Relaxed crystal structures

CeHf3O8 (P-1), relaxed in r2SCAN:
{"group": "P-1", "cell": {"a": 5.239, "b": 5.429, "c": 10.404, "alpha": 89.47, "beta": 88.98, "gamma": 82.34}, "sites": [["Ce", "2i", 0.2369, 0.2131, 0.2633], ["Hf", "2i", 0.2225, 0.7101, 0.4822], ["Hf", "2i", 0.2289, 0.2222, 0.7698], ["Hf", "2i", 0.2333, 0.7095, 0.9865], ["O", "2i", 0.0119, 0.4838, 0.1216], ["O", "2i", 0.0455, 0.9601, 0.1212], ["O", "2i", 0.0505, 0.465, 0.6238], ["O", "2i", 0.065, 0.9808, 0.6203], ["O", "2i", 0.4281, 0.9067, 0.8629], ["O", "2i", 0.4434, 0.8539, 0.3464], ["O", "2i", 0.4483, 0.3687, 0.4094], ["O", "2i", 0.4683, 0.3985, 0.8906]]}

Hf2N2S (P-3m1), relaxed in r2SCAN:
{"group": "P-3m1", "cell": {"a": 3.579, "c": 6.418}, "sites": [["Hf", "2d", "1/3", "2/3", 0.2966], ["N", "2d", "1/3", "2/3", 0.6342], ["S", "1a", 0, 0, 0]]}

K2HfF6 (Fm-3m), relaxed in r2SCAN:
{"group": "Fm-3m", "cell": {"a": 8.506}, "sites": [["K", "8c", 0.25, 0.25, 0.25], ["Hf", "4a", 0, 0, 0], ["F", "24e", 0.2342, 0, 0]]}

Ag2HfS3 (Cmce), relaxed in r2SCAN:
{"group": "Cmce", "cell": {"a": 11.469, "b": 6.66, "c": 12.773}, "sites": [["Ag", "8e", 0.25, 0.1003, 0.25], ["Ag", "8f", 0, 0.0245, 0.1842], ["Hf", "8d", 0.337, 0, 0], ["S", "8f", 0, 0.1137, 0.623], ["S", "16g", 0.174, 0.1727, 0.8962]]}

Na5Hf2F13 (C2/m), relaxed in r2SCAN:
{"group": "C2/m", "cell": {"a": 11.526, "b": 5.476, "c": 8.376, "beta": 97.25}, "sites": [["Na", "2a", 0, 0, 0], ["Na", "4i", 0.164, 0, 0.4278], ["Na", "4i", 0.2777, 0, 0.8456], ["Hf", "4i", 0.4268, 0, 0.2558], ["F", "2d", 0, 0.5, 0.5], ["F", "8j", 0.0619, 0.2618, 0.2498], ["F", "8j", 0.1337, 0.2741, 0.9303], ["F", "8j", 0.1814, 0.2624, 0.6429]]}
